Relaxed point defects in ZnGaPS (R3m)

Each is one defect in a periodic cell, named by the atoms that it adds and removes. Nearby atoms may have rearranged, and its site needn't be the most stable one. Unless it was free, the lattice is the bulk crystal's, which may come from another functional.

Si in place of one P atom (Ga12P11S12SiZn12, charge +1, atomic moments summing to 1.2 μB), relaxed in r2SCAN:
48
Lattice="-7.6687 2.2138 -6.2785 -1.9172 -7.7482 -6.2785 -9.5859 1.1069 6.2785" pbc="T T T"
Si -9.567 -5.522 -10.21
Ga -9.638 -3.253 -9.492
S -3.832 -6.635 -7.11
S -13.414 -3.318 -7.117
S -9.577 -3.313 -7.133
S -5.752 -3.324 -7.124
S -7.662 -0.005 -7.111
Zn -15.321 -4.436 -6.284
Zn -11.493 -4.409 -6.285
Zn -7.674 -4.437 -6.297
Zn -9.596 -1.104 -6.277
P -3.866 -4.393 -3.953
P -5.738 -1.15 -3.955
P -15.322 -4.421 -3.945
P -11.496 -4.416 -3.942
P -7.673 -4.428 -3.949
P -17.244 -1.098 -3.943
P -13.419 -1.106 -3.948
P -9.58 -1.116 -3.935
P -11.51 2.227 -3.937
Ga -13.413 -5.535 -3.197
Ga -9.587 -5.535 -3.208
Ga -5.763 -5.521 -3.182
Ga -15.35 -2.219 -3.181
Ga -11.521 -2.216 -3.178
Ga -7.665 -2.225 -3.184
Ga -3.831 -2.212 -3.185
Ga -5.717 1.029 -3.221
Ga -13.433 1.094 -3.183
Ga -9.655 1.07 -3.142
S -5.746 1.105 -0.861
S -9.559 -5.52 -0.842
S -11.495 -2.201 -0.84
S -7.664 -2.213 -0.841
S -3.829 -2.21 -0.843
S -13.407 1.107 -0.844
S -9.575 1.116 -0.815
Zn -13.419 -3.309 -0.009
Zn -9.586 -3.305 -0.001
Zn -5.749 -3.321 -0.01
Zn -15.325 -0.012 -0.012
Zn -11.506 0.002 0.005
Zn -7.653 -0.006 -0.011
Zn -3.839 -0.007 -0.002
P -11.495 0.004 2.346
P -7.657 0.001 2.332
Ga -9.582 -1.102 3.081
Zn -9.559 1.116 6.143

Si in place of one P atom (Ga23P22S23SiZn23, charge -1), relaxed in r2SCAN:
92
Lattice="0 2.2138 12.5569 11.5031 -2.2138 6.2785 9.5859 9.962 0" pbc="T T T"
Zn 0 0.001 0.005
P 5.739 3.306 2.346
Si 9.59 9.964 2.324
P 3.856 -0.013 2.36
P 7.657 6.633 2.356
Ga 3.813 2.2 3.085
Ga 7.663 2.213 3.089
Ga 5.753 5.519 3.08
Ga 9.588 5.543 3.08
Ga 11.489 8.86 3.09
S 9.576 -1.095 5.411
S 3.829 2.215 5.444
S 7.667 2.214 5.439
S 5.75 5.536 5.435
S 9.586 5.533 5.436
S 13.43 5.532 5.448
S 15.347 8.855 5.445
S 11.505 2.214 5.45
S 7.647 8.841 5.467
S 11.525 8.841 5.465
Zn 1.902 1.099 6.273
Zn 5.745 1.106 6.288
Zn 9.587 1.095 6.298
Zn 13.42 1.093 6.302
Zn 3.835 4.43 6.276
Zn 7.666 4.43 6.284
Zn 11.505 4.429 6.286
Zn 15.345 4.432 6.295
Zn 13.425 7.749 6.298
Zn 9.588 7.756 6.271
Zn 17.269 7.761 6.309
P 1.918 1.112 8.618
P 5.75 1.104 8.627
P 9.589 1.133 8.635
P 13.418 1.134 8.637
P 3.845 4.429 8.612
P 7.661 4.443 8.623
P 11.504 4.436 8.626
P 15.344 4.442 8.633
P 9.581 7.745 8.613
P 17.24 7.745 8.644
P 13.413 7.751 8.637
Ga 7.679 0 9.36
Ga 11.501 -0.016 9.372
Ga 1.927 3.325 9.365
Ga 5.751 3.315 9.363
Ga 9.574 3.33 9.362
Ga 13.428 3.331 9.368
Ga 7.661 6.65 9.369
Ga 11.492 6.646 9.372
Ga 15.328 6.655 9.379
Ga 19.187 6.651 9.372
Ga 9.585 9.954 9.363
Ga 13.412 9.965 9.375
S 7.676 0.006 11.716
S 11.498 0.029 11.749
S 1.934 3.328 11.69
S 5.747 3.318 11.712
S 9.583 3.334 11.715
S 13.417 3.33 11.724
S 7.668 6.645 11.718
S 11.501 6.645 11.722
S 15.335 6.645 11.733
S 9.593 9.948 11.689
S 13.421 9.963 11.723
Zn 3.821 2.216 12.581
Zn 7.668 2.22 12.557
Zn 11.495 2.223 12.578
Zn 5.755 5.527 12.564
Zn 9.583 5.542 12.568
Zn 13.414 5.538 12.575
Zn 17.253 5.531 12.58
Zn 19.179 8.846 12.561
Zn 7.686 8.863 12.575
Zn 11.496 8.865 12.582
Zn 15.347 8.864 12.566
P 7.681 2.217 14.893
P 11.511 2.225 14.911
P 9.586 5.534 14.907
P 13.43 5.524 14.913
P 17.247 5.541 14.918
P 11.528 8.843 14.917
P 15.343 8.858 14.908
P 19.174 8.857 14.901
Ga 5.765 1.115 15.649
Ga 9.589 1.111 15.641
Ga 11.502 4.43 15.66
Ga 15.339 4.418 15.661
Ga 13.424 7.736 15.651
Ga 17.257 7.756 15.658
S 15.339 4.427 18.007
S 17.264 7.757 18.007

Si in place of one P atom (Ga23P22S23SiZn23, atomic moments summing to 0.6 μB), loosely relaxed in r2SCAN:
92
Lattice="0 2.2138 12.5569 11.5031 -2.2138 6.2785 9.5859 9.962 0" pbc="T T T"
P 3.852 0.001 2.344
P 5.754 3.312 2.336
P 7.647 6.631 2.344
P 11.488 6.669 2.345
Si 9.567 9.955 2.281
Ga 3.842 2.216 3.089
Ga 7.673 2.219 3.09
Ga 5.746 5.521 3.085
Ga 9.573 5.547 3.088
Ga 11.528 8.892 3.143
S 9.572 -1.099 5.397
S 3.839 2.217 5.437
S 7.671 2.207 5.438
S 11.503 2.213 5.439
S 5.752 5.533 5.434
S 9.584 5.528 5.434
S 13.416 5.537 5.435
S 15.339 8.857 5.439
S 7.649 8.837 5.465
S 11.52 8.85 5.477
Zn 1.924 1.114 6.288
Zn 5.748 1.106 6.288
Zn 9.59 1.091 6.28
Zn 13.418 1.101 6.282
Zn 3.838 4.434 6.274
Zn 7.664 4.421 6.277
Zn 11.502 4.423 6.281
Zn 15.338 4.434 6.282
Zn 9.578 7.742 6.272
Zn 13.432 7.742 6.3
Zn 17.265 7.754 6.287
P 1.921 1.106 8.623
P 5.756 1.104 8.625
P 9.605 1.087 8.623
P 13.434 1.129 8.622
P 3.838 4.436 8.608
P 7.67 4.417 8.616
P 11.502 4.426 8.621
P 15.344 4.437 8.62
P 9.582 7.734 8.61
P 13.411 7.747 8.634
P 17.243 7.737 8.624
Ga 9.58 9.952 9.348
Ga 7.677 -0.012 9.365
Ga 11.554 0.008 9.409
Ga 1.925 3.325 9.354
Ga 5.747 3.319 9.363
Ga 9.59 3.315 9.368
Ga 13.429 3.342 9.37
Ga 7.666 6.635 9.368
Ga 11.492 6.643 9.377
Ga 15.33 6.647 9.372
Ga 19.177 6.634 9.384
Ga 13.419 9.961 9.375
S 7.673 0.002 11.71
S 1.931 3.334 11.682
S 5.745 3.319 11.709
S 9.586 3.324 11.71
S 13.42 3.328 11.716
S 7.668 6.64 11.711
S 11.5 6.648 11.724
S 15.338 6.642 11.721
S 9.582 9.947 11.677
S 13.42 9.961 11.722
S 11.508 0.02 11.75
Zn 7.663 2.217 12.547
Zn 3.818 2.214 12.556
Zn 11.501 2.232 12.574
Zn 5.752 5.528 12.553
Zn 9.583 5.54 12.56
Zn 13.422 5.539 12.559
Zn 17.249 5.526 12.576
Zn 19.169 8.843 12.553
Zn 7.676 8.857 12.562
Zn 11.49 8.873 12.561
Zn 15.344 8.858 12.556
P 7.669 2.228 14.881
P 11.506 2.221 14.903
P 9.59 5.543 14.898
P 13.413 5.542 14.899
P 17.248 5.531 14.913
P 15.334 8.858 14.897
P 19.17 8.858 14.889
Ga 9.578 1.113 15.626
Ga 13.414 7.762 15.647
Ga 5.771 1.108 15.652
Ga 11.5 4.433 15.65
Ga 15.33 4.432 15.656
Ga 17.256 7.751 15.651
S 15.337 4.433 17.998
S 17.257 7.751 17.994
Zn 11.499 0 18.791

C in place of one P atom (CGa12P11S12Zn12, charge +1), loosely relaxed in r2SCAN:
48
Lattice="-7.6687 2.2138 -6.2785 -1.9172 -7.7482 -6.2785 -9.5859 1.1069 6.2785" pbc="T T T"
Ga -9.519 -3.598 -9.321
C -9.376 -5.66 -9.212
S -8.458 -6.178 -7.636
S -13.427 -3.29 -7.151
S -3.812 -6.622 -7.141
S -5.745 -3.397 -7.143
S -7.656 -0.043 -7.138
S -9.66 -3.157 -7.017
Zn -15.278 -4.455 -6.335
Zn -7.766 -4.313 -6.313
Zn -5.733 -1.2 -6.311
Zn -11.533 -4.377 -6.244
Zn -3.808 -4.405 -6.217
Zn -9.637 -1 -6.198
P -7.642 -4.457 -3.989
P -15.329 -4.438 -4.007
P -5.717 -1.176 -3.984
P -3.723 -4.536 -3.896
P -11.486 -4.394 -3.916
P -17.272 -1.232 -3.919
P -13.389 -1.12 -3.946
P -9.522 -0.996 -3.869
P -11.331 2.191 -3.841
Ga -5.813 1.106 -3.58
Ga -9.563 -5.554 -3.272
Ga -13.421 -5.547 -3.269
Ga -5.709 -5.522 -3.222
Ga -3.777 -2.275 -3.203
Ga -15.301 -2.237 -3.213
Ga -11.448 -2.166 -3.177
Ga -7.657 -2.236 -3.218
Ga -13.328 1.084 -3.207
Ga -9.297 1.194 -2.975
S -9.518 -5.511 -0.881
S -7.685 -2.196 -0.856
S -3.886 -2.187 -0.852
S -13.458 1.088 -0.864
S -11.5 -2.223 -0.832
S -9.755 1.132 -0.699
Zn -9.585 -3.299 0.021
Zn -5.8 -3.318 0.007
Zn -11.614 -0.045 0.032
Zn -7.818 0.025 -0.026
Zn -3.422 -0.229 0.187
P -7.602 -0.041 2.3
P -11.471 -0.035 2.359
Ga -9.545 -1.199 3.019
Zn -9.518 1.093 5.635

C in place of one P atom (CGa12P11S12Zn12, atomic moments summing to 0.6 μB), loosely relaxed in r2SCAN:
48
Lattice="-7.6687 2.2138 -6.2785 -1.9172 -7.7482 -6.2785 -9.5859 1.1069 6.2785" pbc="T T T"
Ga -9.545 -3.571 -9.283
C -9.404 -5.639 -9.106
S -8.443 -6.181 -7.656
S -5.721 -3.473 -7.163
S -13.394 -3.26 -7.164
S -7.641 -0.105 -7.202
S -3.612 -6.73 -7.061
S -9.665 -3.142 -6.979
Zn -15.222 -4.433 -6.32
Zn -7.774 -4.35 -6.326
Zn -5.755 -1.279 -6.342
Zn -3.78 -4.496 -6.236
Zn -11.539 -4.372 -6.226
Zn -9.614 -0.968 -6.216
Ga -6.098 1.283 -4.07
P -15.372 -4.48 -3.994
P -7.659 -4.445 -4.001
P -13.399 -1.12 -3.951
P -5.756 -1.109 -4.023
P -3.737 -4.506 -3.9
P -11.516 -4.394 -3.901
P -17.284 -1.247 -3.936
P -9.533 -0.971 -3.875
P -11.349 2.202 -3.836
Ga -9.581 -5.554 -3.266
Ga -13.437 -5.562 -3.185
Ga -5.721 -5.501 -3.236
Ga -15.311 -2.278 -3.241
Ga -11.453 -2.161 -3.18
Ga -7.653 -2.214 -3.249
Ga -3.826 -2.221 -3.221
Ga -13.354 1.088 -3.21
Ga -9.322 1.217 -2.945
S -9.448 -5.511 -0.927
S -7.695 -2.179 -0.872
S -3.885 -2.154 -0.856
S -13.471 1.087 -0.872
S -11.496 -2.224 -0.833
S -9.779 1.134 -0.676
Zn -7.796 0.066 -0.052
Zn -16.913 3.15 -0.091
Zn -9.577 -3.337 -0.004
Zn -5.801 -3.281 -0.002
Zn -11.641 -0.045 0.038
Zn -3.345 -0.21 0.198
P -7.618 -0.034 2.277
P -11.483 -0.03 2.363
Ga -9.558 -1.204 3.004

C in place of one P atom (CGa23P22S23Zn23, charge -1), relaxed in r2SCAN:
92
Lattice="0 2.2138 12.5569 11.5031 -2.2138 6.2785 9.5859 9.962 0" pbc="T T T"
Zn 9.583 9.965 0.36
P 3.766 -0.001 2.349
P 5.762 3.344 2.343
P 7.697 6.71 2.348
P 11.474 6.718 2.349
C 9.588 9.961 2.39
Ga 11.244 9.009 2.978
Ga 3.827 2.219 3.065
Ga 7.666 2.215 3.083
Ga 5.782 5.574 3.081
Ga 9.584 5.55 3.065
S 3.831 2.209 5.429
S 7.672 2.208 5.435
S 11.503 2.206 5.429
S 5.759 5.535 5.439
S 9.588 5.543 5.431
S 13.412 5.545 5.43
S 7.7 8.871 5.385
S 11.478 8.873 5.386
S 15.331 8.853 5.432
S 9.623 -1.134 5.472
Zn 1.89 1.093 6.273
Zn 5.743 1.106 6.282
Zn 9.581 1.08 6.286
Zn 13.425 1.09 6.288
Zn 3.838 4.417 6.285
Zn 7.679 4.424 6.277
Zn 11.498 4.422 6.273
Zn 15.333 4.435 6.275
Zn 9.587 7.777 6.279
Zn 13.38 7.773 6.258
Zn 17.261 7.762 6.283
P 9.636 1.038 8.62
P 1.923 1.103 8.623
P 5.759 1.105 8.623
P 13.378 1.05 8.622
P 3.825 4.431 8.634
P 7.688 4.401 8.622
P 11.511 4.412 8.616
P 15.333 4.408 8.617
P 13.445 7.745 8.608
P 17.33 7.727 8.619
P 9.604 7.756 8.63
Ga 11.506 -0.302 9.252
Ga 7.683 -0.019 9.34
Ga 15.385 6.633 9.347
Ga 19.436 6.788 9.251
Ga 1.901 3.307 9.4
Ga 5.75 3.318 9.369
Ga 9.611 3.26 9.359
Ga 13.409 3.269 9.362
Ga 7.686 6.627 9.358
Ga 11.521 6.63 9.36
Ga 9.586 9.974 9.403
Ga 13.423 9.956 9.369
S 7.684 -0.008 11.705
S 11.506 -0.031 11.659
S 1.878 3.302 11.747
S 5.754 3.316 11.723
S 9.591 3.31 11.715
S 13.419 3.308 11.719
S 7.674 6.646 11.71
S 11.513 6.649 11.712
S 15.352 6.644 11.704
S 9.587 10.01 11.75
S 13.417 9.965 11.717
Zn 11.502 2.162 12.542
Zn 13.433 5.531 12.547
Zn 17.299 5.555 12.523
Zn 15.345 8.863 12.548
Zn 3.814 2.229 12.571
Zn 7.675 2.197 12.568
Zn 5.755 5.534 12.559
Zn 9.593 5.531 12.552
Zn 19.2 8.838 12.552
Zn 7.693 8.859 12.57
Zn 11.481 8.865 12.574
P 7.654 2.21 14.914
P 11.497 2.203 14.895
P 9.589 5.538 14.894
P 17.273 5.532 14.877
P 13.413 5.559 14.891
P 15.332 8.856 14.891
P 19.172 8.854 14.901
Ga 5.698 1.112 15.637
Ga 11.502 4.422 15.636
Ga 15.336 4.444 15.634
Ga 17.252 7.746 15.645
Ga 13.383 7.792 15.633
Ga 9.58 1.096 15.683
S 15.339 4.431 17.986
S 17.26 7.746 17.994

Ge in place of one P atom (Ga12GeP11S12Zn12, charge +1, atomic moments summing to 1.2 μB), relaxed in r2SCAN:
48
Lattice="-7.6687 2.2138 -6.2785 -1.9172 -7.7482 -6.2785 -9.5859 1.1069 6.2785" pbc="T T T"
Ge -9.563 -5.519 -10.213
Ga -9.64 -3.22 -9.479
S -3.838 -6.63 -7.115
S -13.414 -3.318 -7.117
S -9.578 -3.309 -7.127
S -5.753 -3.326 -7.125
S -7.66 -0.012 -7.116
Zn -15.32 -4.439 -6.284
Zn -11.493 -4.406 -6.282
Zn -7.673 -4.436 -6.295
Zn -9.595 -1.1 -6.274
P -3.87 -4.389 -3.953
P -5.735 -1.155 -3.956
P -15.318 -4.421 -3.946
P -11.495 -4.417 -3.942
P -7.673 -4.428 -3.949
P -17.242 -1.098 -3.942
P -13.42 -1.107 -3.947
P -9.579 -1.125 -3.934
P -11.519 2.233 -3.938
Ga -13.41 -5.535 -3.201
Ga -9.583 -5.533 -3.211
Ga -5.762 -5.516 -3.179
Ga -15.347 -2.219 -3.181
Ga -11.523 -2.218 -3.178
Ga -7.659 -2.226 -3.18
Ga -3.83 -2.211 -3.183
Ga -5.69 1.013 -3.209
Ga -13.435 1.092 -3.182
Ga -9.699 1.047 -3.129
S -5.743 1.103 -0.855
S -9.554 -5.517 -0.845
S -11.494 -2.201 -0.84
S -7.665 -2.214 -0.839
S -3.829 -2.211 -0.84
S -13.408 1.106 -0.844
S -9.575 1.117 -0.812
Zn -13.417 -3.304 -0.008
Zn -9.587 -3.302 0.001
Zn -5.751 -3.322 -0.008
Zn -15.321 -0.014 -0.011
Zn -11.508 0.001 0.009
Zn -7.651 -0.008 -0.009
Zn -3.838 -0.01 -0.001
P -11.496 0.002 2.348
P -7.657 0.002 2.333
Ga -9.579 -1.101 3.077
Zn -9.563 1.116 6.078

Ge in place of one P atom (Ga12GeP11S12Zn12, charge +3), loosely relaxed in r2SCAN:
48
Lattice="-7.6687 2.2138 -6.2785 -1.9172 -7.7482 -6.2785 -9.5859 1.1069 6.2785" pbc="T T T"
Ge -8.941 -5.16 -10.59
Ga -9.64 -3.091 -9.476
S -9.613 -3.381 -7.162
S -3.955 -6.599 -7.116
S -13.464 -3.321 -7.095
S -5.779 -3.333 -7.096
S -7.692 -0.127 -7.113
Zn -11.547 -4.413 -6.287
Zn -7.689 -4.442 -6.28
Zn -9.664 -1.172 -6.301
Zn -13.447 -1.115 -6.267
Zn -15.315 -4.487 -6.234
P -3.885 -4.365 -3.955
P -5.726 -1.178 -3.957
P -9.545 -1.147 -3.96
P -11.522 2.272 -3.961
P -15.276 -4.381 -3.914
P -11.505 -4.395 -3.926
P -7.655 -4.422 -3.912
P -17.183 -1.077 -3.907
P -13.395 -1.091 -3.933
Ga -9.588 -5.534 -3.366
Ga -13.402 -5.542 -3.197
Ga -11.51 -2.198 -3.156
Ga -5.581 0.948 -3.2
Ga -13.416 1.096 -3.157
Ga -5.746 -5.505 -3.133
Ga -15.286 -2.186 -3.13
Ga -7.643 -2.224 -3.138
Ga -3.819 -2.201 -3.15
Ga -9.945 0.903 -3.06
S -5.815 1.11 -0.886
S -7.701 -2.254 -0.821
S -11.507 -2.202 -0.825
S -3.858 -2.229 -0.824
S -13.408 1.101 -0.827
S -9.578 1.109 -0.832
S -9.766 -5.638 -0.422
Zn -13.428 -3.262 -0.003
Zn -7.673 -0.052 -0.01
Zn -15.284 -0.032 -0.004
Zn -11.52 -0.009 0.032
Zn -3.927 -0.036 -0.024
Zn -9.634 -3.27 0.053
P -7.647 -0.015 2.35
P -11.499 0.002 2.363
Ga -9.586 -1.087 3.085
Zn -9.816 0.973 5.645

Ge in place of one P atom (Ga12GeP11S12Zn12, atomic moments summing to 0.6 μB), relaxed in r2SCAN:
48
Lattice="-7.6687 2.2138 -6.2785 -1.9172 -7.7482 -6.2785 -9.5859 1.1069 6.2785" pbc="T T T"
Ge -9.544 -5.516 -10.303
Ga -9.619 -3.305 -9.433
S -3.84 -6.625 -7.174
S -7.658 -0.027 -7.17
S -13.41 -3.321 -7.122
S -9.563 -3.278 -7.088
S -5.743 -3.322 -7.135
Zn -15.345 -4.428 -6.3
Zn -11.478 -4.4 -6.288
Zn -7.661 -4.436 -6.298
Zn -9.572 -1.075 -6.26
P -15.34 -4.427 -3.963
P -11.492 -4.418 -3.956
P -7.653 -4.429 -3.958
P -17.251 -1.121 -3.96
P -13.408 -1.108 -3.958
P -3.83 -4.405 -3.945
P -9.564 -1.107 -3.92
P -5.726 -1.123 -3.945
P -11.491 2.224 -3.927
Ga -13.426 -5.528 -3.226
Ga -9.571 -5.534 -3.225
Ga -5.737 -5.515 -3.192
Ga -15.339 -2.221 -3.203
Ga -11.507 -2.22 -3.19
Ga -7.638 -2.225 -3.198
Ga -3.829 -2.215 -3.198
Ga -13.424 1.096 -3.192
Ga -5.747 1.062 -3.157
Ga -9.642 1.074 -3.117
S -9.569 -5.533 -0.892
S -13.407 1.103 -0.852
S -11.491 -2.21 -0.849
S -7.661 -2.218 -0.849
S -3.817 -2.211 -0.844
S -9.57 1.113 -0.801
S -5.701 1.086 -0.812
Zn -13.416 -3.328 -0.006
Zn -9.585 -3.339 -0.018
Zn -5.74 -3.319 -0.019
Zn -15.338 -0.003 -0.006
Zn -11.507 -0.007 0.004
Zn -7.634 -0.009 -0.014
Zn -3.789 -0.011 0.01
P -11.492 -0.004 2.335
P -7.65 -0.005 2.318
Ga -9.574 -1.126 3.056
Zn -9.592 1.091 6.169

Ge in place of one P atom (Ga12GeP11S12Zn12, charge +2, atomic moments summing to 0.6 μB), relaxed in r2SCAN:
48
Lattice="-7.6687 2.2138 -6.2785 -1.9172 -7.7482 -6.2785 -9.5859 1.1069 6.2785" pbc="T T T"
Ge -9.526 -5.501 -10.253
Ga -9.676 -3.221 -9.452
S -3.841 -6.622 -7.118
S -13.423 -3.31 -7.113
S -9.576 -3.303 -7.12
S -5.744 -3.324 -7.122
S -7.659 -0.02 -7.124
Zn -15.328 -4.437 -6.293
Zn -11.501 -4.377 -6.278
Zn -7.668 -4.433 -6.299
Zn -9.593 -1.093 -6.277
P -15.335 -4.416 -3.955
P -3.874 -4.381 -3.962
P -5.733 -1.166 -3.966
P -17.248 -1.116 -3.957
P -13.417 -1.105 -3.952
P -11.501 -4.403 -3.941
P -7.675 -4.433 -3.949
P -9.555 -1.109 -3.932
P -11.501 2.245 -3.942
Ga -13.428 -5.532 -3.196
Ga -9.6 -5.542 -3.217
Ga -5.768 -5.506 -3.166
Ga -15.361 -2.225 -3.17
Ga -11.535 -2.214 -3.163
Ga -7.653 -2.243 -3.165
Ga -3.827 -2.208 -3.181
Ga -5.703 0.979 -3.184
Ga -13.443 1.08 -3.168
Ga -9.766 1.015 -3.074
S -9.564 -5.528 -0.854
S -11.478 -2.185 -0.839
S -7.662 -2.22 -0.833
S -3.82 -2.209 -0.842
S -13.392 1.11 -0.842
S -9.547 1.137 -0.8
S -5.734 1.103 -0.85
Zn -13.401 -3.295 -0.018
Zn -9.586 -3.316 -0.017
Zn -5.741 -3.316 -0.015
Zn -15.313 -0.009 -0.023
Zn -11.5 0.009 0.012
Zn -7.63 -0.019 -0.008
Zn -3.826 -0.015 -0.009
P -11.489 0.008 2.347
P -7.649 -0.007 2.329
Ga -9.587 -1.117 3.075
Zn -9.576 1.106 6.042

Ge in place of one P atom (Ga23GeP22S23Zn23, charge -1), relaxed in r2SCAN:
92
Lattice="0 2.2138 12.5569 11.5031 -2.2138 6.2785 9.5859 9.962 0" pbc="T T T"
P 5.735 3.303 2.347
Ge 9.59 9.965 2.306
P 3.861 -0.014 2.36
P 7.655 6.626 2.356
Ga 3.81 2.198 3.086
Ga 7.663 2.214 3.089
Ga 5.75 5.516 3.079
Ga 9.588 5.542 3.081
Ga 11.506 8.849 3.097
S 9.568 -1.091 5.405
S 3.829 2.215 5.444
S 7.666 2.215 5.439
S 5.75 5.536 5.434
S 9.585 5.532 5.436
S 13.43 5.532 5.45
S 15.348 8.855 5.446
S 11.505 2.215 5.453
S 7.645 8.841 5.47
S 11.526 8.84 5.47
Zn 1.903 1.1 6.273
Zn 5.744 1.106 6.289
Zn 9.586 1.098 6.299
Zn 13.418 1.094 6.305
Zn 3.835 4.432 6.273
Zn 7.664 4.431 6.285
Zn 11.505 4.43 6.287
Zn 15.346 4.433 6.296
Zn 13.426 7.749 6.3
Zn 9.587 7.754 6.269
Zn 17.267 7.76 6.311
P 1.918 1.112 8.617
P 5.749 1.103 8.627
P 9.584 1.142 8.636
P 13.419 1.14 8.64
P 3.847 4.429 8.609
P 7.658 4.448 8.624
P 11.503 4.437 8.627
P 15.346 4.447 8.634
P 9.578 7.744 8.61
P 17.233 7.747 8.646
P 13.409 7.752 8.638
Ga 7.679 0.001 9.362
Ga 11.497 0.006 9.382
Ga 1.93 3.327 9.36
Ga 5.751 3.314 9.362
Ga 9.569 3.338 9.361
Ga 13.431 3.337 9.368
Ga 11.489 6.648 9.371
Ga 19.17 6.639 9.377
Ga 7.656 6.654 9.369
Ga 15.324 6.659 9.383
Ga 9.586 9.951 9.358
Ga 13.411 9.965 9.376
S 7.675 0.008 11.717
S 1.938 3.33 11.685
S 5.747 3.319 11.711
S 9.582 3.337 11.715
S 13.415 3.332 11.724
S 7.666 6.645 11.718
S 11.5 6.645 11.722
S 15.334 6.645 11.736
S 9.594 9.942 11.683
S 13.421 9.964 11.724
S 11.496 0.033 11.756
Zn 3.822 2.216 12.582
Zn 7.667 2.222 12.555
Zn 11.493 2.228 12.58
Zn 5.754 5.527 12.566
Zn 9.582 5.543 12.569
Zn 13.413 5.538 12.577
Zn 17.252 5.53 12.581
Zn 19.177 8.847 12.562
Zn 7.686 8.862 12.576
Zn 11.497 8.863 12.582
Zn 15.346 8.864 12.568
P 7.683 2.219 14.89
P 11.512 2.227 14.913
P 9.587 5.533 14.909
P 13.432 5.522 14.916
P 17.242 5.544 14.92
P 11.531 8.837 14.917
P 15.343 8.86 14.91
P 19.174 8.857 14.903
Ga 5.769 1.117 15.649
Ga 9.588 1.113 15.636
Ga 11.502 4.431 15.664
Ga 15.339 4.415 15.664
Ga 13.426 7.733 15.652
Ga 17.256 7.759 15.66
S 15.339 4.427 18.01
S 17.265 7.757 18.008
Zn 11.502 0 18.793

V in place of one Ga atom (Ga11P12S12VZn12, charge +2), loosely relaxed in r2SCAN:
48
Lattice="-7.6687 2.2138 -6.2785 -1.9172 -7.7482 -6.2785 -9.5859 1.1069 6.2785" pbc="T T T"
P -9.557 -5.52 -10.216
Ga -9.602 -3.311 -9.465
S -3.83 -6.643 -7.124
S -13.401 -3.328 -7.086
S -9.569 -3.314 -7.113
S -5.772 -3.33 -7.106
S -7.67 0.001 -7.123
Zn -15.273 -4.479 -6.255
Zn -11.464 -4.446 -6.336
Zn -7.676 -4.442 -6.312
Zn -3.856 -4.435 -6.286
Zn -9.593 -1.105 -6.282
Zn -5.767 -1.119 -6.285
Zn -7.726 2.178 -6.264
P -13.448 -1.124 -3.95
P -11.418 -4.507 -3.935
P -15.319 -4.436 -3.927
P -7.689 -4.442 -3.891
P -3.848 -4.429 -3.95
P -17.252 -1.099 -3.937
P -9.584 -1.1 -3.944
P -5.754 -1.12 -3.948
P -11.493 2.203 -3.95
Ga -13.435 -5.59 -3.17
Ga -5.71 -5.584 -3.151
Ga -15.355 -2.224 -3.178
Ga -11.502 -2.178 -3.178
Ga -3.851 -2.228 -3.182
Ga -13.386 1.086 -3.176
Ga -9.566 1.114 -3.202
Ga -5.748 1.086 -3.188
V -9.548 -5.517 -3.09
Ga -7.683 -2.158 -3.149
S -9.569 -5.533 -0.855
S -11.515 -2.228 -0.848
S -7.66 -2.193 -0.807
S -3.826 -2.218 -0.846
S -13.43 1.095 -0.845
S -9.59 1.104 -0.849
S -5.731 1.105 -0.837
Zn -7.663 0.042 -0.057
Zn -9.593 -3.254 0.011
Zn -5.735 -3.314 -0.004
Zn -11.509 -0.012 -0.021
Zn -3.829 -0.018 -0.011
P -11.519 -0.019 2.317
P -7.695 0.108 2.344
Ga -9.633 -1.107 3.108

V in place of one Ga atom (Ga11P12S12VZn12, atomic moments summing to 1.8 μB), loosely relaxed in r2SCAN:
48
Lattice="-7.6687 2.2138 -6.2785 -1.9172 -7.7482 -6.2785 -9.5859 1.1069 6.2785" pbc="T T T"
P -9.585 -5.537 -10.204
Ga -9.591 -3.321 -9.469
S -3.835 -6.648 -7.124
S -13.41 -3.327 -7.116
S -9.581 -3.321 -7.123
S -5.754 -3.324 -7.119
S -7.675 0.006 -7.117
Zn -15.295 -4.458 -6.253
Zn -11.496 -4.438 -6.282
Zn -7.67 -4.43 -6.284
Zn -3.837 -4.436 -6.286
Zn -9.591 -1.11 -6.278
Zn -5.758 -1.109 -6.286
Zn -7.698 2.201 -6.256
P -13.425 -1.114 -3.953
P -15.333 -4.435 -3.922
P -11.491 -4.444 -3.94
P -7.643 -4.418 -3.935
P -3.83 -4.428 -3.949
P -17.252 -1.105 -3.919
P -9.589 -1.104 -3.939
P -5.744 -1.109 -3.949
P -11.503 2.202 -3.941
Ga -13.413 -5.549 -3.199
Ga -5.732 -5.546 -3.195
Ga -15.331 -2.216 -3.195
Ga -11.51 -2.215 -3.206
Ga -7.663 -2.198 -3.198
Ga -3.836 -2.22 -3.195
Ga -13.426 1.095 -3.205
Ga -9.59 1.104 -3.191
Ga -5.752 1.097 -3.191
V -9.552 -5.519 -3.061
S -9.57 -5.534 -0.752
S -11.498 -2.225 -0.847
S -7.667 -2.207 -0.84
S -3.834 -2.219 -0.848
S -13.418 1.099 -0.847
S -9.592 1.101 -0.847
S -5.745 1.107 -0.844
Zn -9.58 -3.285 0.028
Zn -5.757 -3.327 -0.007
Zn -11.507 -0.014 -0.01
Zn -7.671 0.004 -0.007
Zn -3.837 -0.008 -0.003
P -11.511 -0.012 2.331
P -7.676 0.014 2.336
Ga -9.59 -1.1 3.086
